Relaxed structures: I23 Bi12GeO20(110) on I23 Bi12SiO20(110)

1 cell of Bi12GeO20(110) on 1 of Bi12SiO20(110), with [1-1-1] along [1-1-1]; the film is strained by −0.4% and −0.4% in the plane and +0.6% along its normal. The learned potential PET-MAD placed the film on the substrate, for up to three pairs of terminations. DFT then relaxed up to 6 Å on each side of the interface, with the rest of the substrate held and the rest of the film rigid, and the same atoms of each slab alone.

The interface (72 Bi, 3 Ge, 120 O and 3 Si atoms), relaxed in r2SCAN+rVV10:
198
Lattice="8.7209 0 0 -2.907 8.2222 0 0 0 56" pbc="T T F"
Bi 3.47 3.193 6.76
O 1.594 1.888 7.054
O 2.06 4.567 7.359
O 1.916 7.924 7.443
O -1.049 3.575 7.578
Bi 2.667 0.115 7.911
Bi 6.585 5.397 7.956
O 4.858 4.258 8.105
O 3.645 1.928 8.55
Bi 0.708 3.273 8.566
Bi 2.714 6.467 8.681
O 5.262 7.287 8.819
Bi 5.87 1.79 9.045
O 0.634 5.914 9.202
O 1.657 0.064 9.971
O 6.916 5.017 10.041
O 8.099 1.466 10.081
O 2.391 8.221 10.141
Si 5.796 8.161 10.073
O 5.286 2.652 10.914
Bi -0.099 6.056 11.136
Bi 5.056 4.82 11.21
Bi 2.805 1.995 11.443
O 5.399 7.436 11.493
O 0.613 4.079 11.71
O 2.278 6.166 11.957
Bi 2.863 8.155 12.253
Bi -0.752 2.686 12.459
O 3.639 0.459 12.606
O 3.534 3.505 12.845
O 6.441 4.747 12.794
O 1.147 1.623 12.898
Bi -1.986 7.75 13.599
Bi 2.155 4.822 13.697
O 4.054 5.734 14.398
O 7.941 0.389 14.451
O -0.579 3.543 14.502
O 2.127 7.695 14.69
Bi 5.69 4.297 14.837
Bi 3.827 1.306 15.044
O 2.127 0.138 15.364
O 6.546 6.062 15.552
O 2.357 3.333 15.861
Bi 3.828 7.388 15.862
Bi -0.044 2.27 16.068
Bi -0.044 6.019 16.184
O 6.546 1.701 16.347
O 4.054 0.866 17.209
O -0.535 4.111 17.209
Si 2.907 4.111 17.209
O 4.557 4.111 17.209
O 2.357 5.667 17.209
O -0.579 6.739 18.07
Bi 5.69 1.965 18.233
Bi 2.155 0.715 18.349
O 2.357 3.333 18.556
Bi 5.69 6.071 18.555
O 3.534 8.193 18.865
O -0.579 2.051 19.053
Bi -0.044 4.044 19.373
Bi 2.155 6.797 19.579
O 6.546 4.57 19.727
O 3.534 0.635 19.915
O 4.054 5.734 20.019
O -2.28 7.616 19.966
Bi 3.828 3.639 20.72
Bi 7.969 0.711 20.818
O 1.147 1.623 21.519
O 2.127 4.5 21.572
O 2.328 7.654 21.623
O -0.78 3.584 21.811
Bi 2.783 0.186 21.958
Bi 6.734 5.417 22.164
O 5.037 4.252 22.474
O 3.643 1.944 22.671
Bi 0.92 3.272 22.972
O 5.266 7.448 22.982
Bi 2.858 6.388 23.189
Bi 5.764 1.909 23.311
O 0.737 5.82 23.473
Si 0.004 0.002 24.329
O 5.282 0.004 24.332
O -0.544 1.556 24.332
O -1.757 4.979 24.326
O -1.255 8.219 24.325
O 5.237 2.636 25.188
Bi -0.132 6.073 25.347
Bi 5.071 4.83 25.47
Bi 2.787 1.967 25.692
O 5.269 7.447 25.675
O 0.62 4.088 25.995
O 2.341 6.174 26.183
Bi 2.863 8.163 26.488
Bi -0.738 2.685 26.713
O 3.651 0.471 26.855
O 6.437 4.755 27.038
O 1.153 1.626 27.147
O 3.525 3.521 27.08
Bi 2.156 4.837 27.934
Bi -1.974 7.759 27.851
O 7.952 0.384 28.698
O 4.045 5.717 28.682
O -0.59 3.525 28.763
O 2.145 7.703 28.958
Bi 5.7 4.298 29.08
Bi 3.842 1.294 29.314
O 2.142 0.128 29.607
O 6.553 6.054 29.796
O 2.312 3.292 30.045
Bi 3.847 7.396 30.117
Bi -0.045 2.269 30.332
Bi -0.054 6.028 30.457
O 6.555 1.683 30.64
O 4.036 0.899 31.486
O -0.493 4.106 31.485
Ge 2.913 4.118 31.487
O 4.678 4.114 31.474
O 2.329 5.785 31.503
O -0.594 6.74 32.337
Bi 5.698 1.952 32.519
Bi 2.152 0.712 32.645
O 2.331 3.287 32.935
Bi 5.69 6.086 32.854
O 3.525 8.189 33.178
O -0.588 2.066 33.365
Bi -0.062 4.057 33.66
Bi 2.159 6.79 33.891
O 6.542 4.584 34.016
O 3.522 0.634 34.209
O 4.05 5.72 34.296
O -2.289 7.634 34.256
Bi 3.832 3.634 35.031
Bi 7.964 0.715 35.117
O 1.138 1.615 35.852
O 2.148 4.498 35.893
O 2.33 7.642 35.941
O -0.769 3.587 36.129
Bi 2.773 0.186 36.255
Bi 6.752 5.405 36.489
O 5.053 4.231 36.798
O 3.655 1.932 36.975
O 5.224 7.394 37.221
Bi 0.931 3.284 37.308
Bi 2.853 6.382 37.516
Bi 5.76 1.925 37.632
O 0.734 5.792 37.813
Ge 0 0 38.67
O 1.762 0.038 38.656
O -0.549 1.675 38.682
O 6.944 5.018 38.666
O 2.415 8.219 38.674
O 5.214 2.622 39.527
Bi -0.104 6.075 39.708
Bi 5.066 4.817 39.825
Bi 2.782 1.975 40.032
O 5.23 7.395 40.123
O 0.609 4.091 40.366
O 2.307 6.174 40.543
Bi 2.845 8.168 40.852
Bi -0.747 2.679 41.083
O 3.635 0.473 41.208
O 3.524 3.523 41.448
O 6.429 4.745 41.4
O 1.143 1.609 41.488
Bi -1.982 7.745 42.223
Bi 2.15 4.826 42.309
O 4.045 5.726 43.044
O 7.962 0.387 43.085
O -0.577 3.531 43.133
O 2.138 7.699 43.321
Bi 5.68 4.297 43.446
Bi 3.845 1.293 43.681
O 2.159 0.085 43.964
O 6.548 6.045 44.193
O 2.273 3.38 44.368
Bi 3.862 7.43 44.488
Bi -0.039 2.251 44.712
Bi -0.085 6.048 44.808
O 6.559 1.732 45.024
O 4.032 0.92 45.806
O 4.627 4.05 45.818
O -0.438 4.071 45.902
Ge 2.869 4.069 45.876
O 2.37 5.8 45.989
O -0.535 6.683 46.732
Bi 5.575 2.027 46.897
Bi 2.274 0.627 47.27
O 2.221 3.233 47.253
Bi 5.771 5.925 47.385
O 3.508 8.207 47.43
O -0.549 1.913 47.865
Bi -0.037 3.915 48.005
Bi 2.129 6.684 48.079
O 6.61 4.345 48.362
O 3.911 0.343 48.503
O -2.194 7.616 48.624
O 4.155 6.276 48.931
Bi 7.658 0.242 49.226

The strained slab of I23 Bi12GeO20(110) alone (36 Bi, 3 Ge and 60 O atoms), relaxed in r2SCAN+rVV10:
99
Lattice="8.7209 0 0 -2.907 8.2222 0 0 0 34.56" pbc="T T F"
Bi -2.323 7.304 6.739
O 4.529 6.023 7.02
O 7.919 0.483 7.32
O -0.973 3.82 7.469
O 1.895 7.668 7.607
Bi 5.59 4.244 7.884
Bi 3.71 1.263 7.959
O 1.994 0.118 8.091
O 6.56 6.044 8.538
Bi 3.666 7.414 8.572
Bi -0.174 2.357 8.691
O 2.31 3.164 8.7
Bi 0.053 5.926 9.05
O 6.475 1.727 9.221
O 4.688 4.158 9.961
O 3.988 0.942 10.054
Ge 2.886 4.061 10.074
O 2.293 5.719 10.116
O -0.473 4.11 10.151
O -0.553 6.759 10.921
Bi 5.732 1.932 11.147
Bi 2.136 0.705 11.248
Bi 5.72 6.115 11.466
O 2.435 3.278 11.585
O 3.519 8.186 11.753
O -0.641 2.068 11.985
Bi -0.06 4.056 12.27
Bi 2.162 6.79 12.502
O 6.544 4.583 12.627
O 3.524 0.634 12.819
O 4.052 5.72 12.907
O -2.287 7.634 12.867
Bi 3.834 3.634 13.642
Bi 7.966 0.714 13.728
O 1.14 1.615 14.463
O 2.151 4.498 14.504
O 2.333 7.641 14.552
O -0.767 3.587 14.74
Bi 2.775 0.185 14.865
Bi 6.754 5.404 15.1
O 5.055 4.231 15.409
O 3.657 1.932 15.585
O 5.226 7.393 15.831
Bi 0.933 3.283 15.919
Bi 2.855 6.381 16.127
Bi 5.762 1.924 16.243
O 0.736 5.792 16.424
Ge 0.002 -0.001 17.281
O 1.764 0.037 17.266
O -0.547 1.674 17.293
O 6.946 5.017 17.277
O 2.417 8.219 17.285
O 5.216 2.621 18.138
Bi -0.102 6.074 18.319
Bi 5.068 4.817 18.436
Bi 2.784 1.974 18.643
O 5.232 7.395 18.734
O 0.611 4.091 18.977
O 2.309 6.173 19.154
Bi 2.847 8.168 19.462
Bi -0.745 2.678 19.694
O 3.637 0.472 19.819
O 6.431 4.745 20.011
O 1.145 1.609 20.099
O 3.527 3.523 20.058
Bi -1.98 7.745 20.833
Bi 2.152 4.825 20.919
O 7.965 0.387 21.696
O -0.574 3.53 21.744
O 4.047 5.726 21.654
O 2.14 7.698 21.931
Bi 5.682 4.296 22.057
Bi 3.847 1.293 22.292
O 2.161 0.085 22.575
O 6.551 6.044 22.803
O 2.275 3.379 22.979
Bi 3.864 7.43 23.099
Bi -0.037 2.25 23.322
Bi -0.083 6.047 23.419
O 6.561 1.731 23.635
O 4.035 0.919 24.416
O 4.629 4.05 24.429
O -0.436 4.07 24.513
Ge 2.871 4.069 24.487
O 2.372 5.799 24.6
O -0.533 6.683 25.343
Bi 5.577 2.027 25.508
Bi 2.276 0.626 25.88
O 2.223 3.233 25.863
Bi 5.773 5.925 25.995
O 3.51 8.206 26.041
O -0.547 1.912 26.475
Bi -0.035 3.914 26.616
Bi 2.131 6.684 26.69
O 6.612 4.344 26.973
O 3.913 0.342 27.113
O -2.192 7.615 27.234
O 4.157 6.275 27.541
Bi 7.66 0.242 27.836
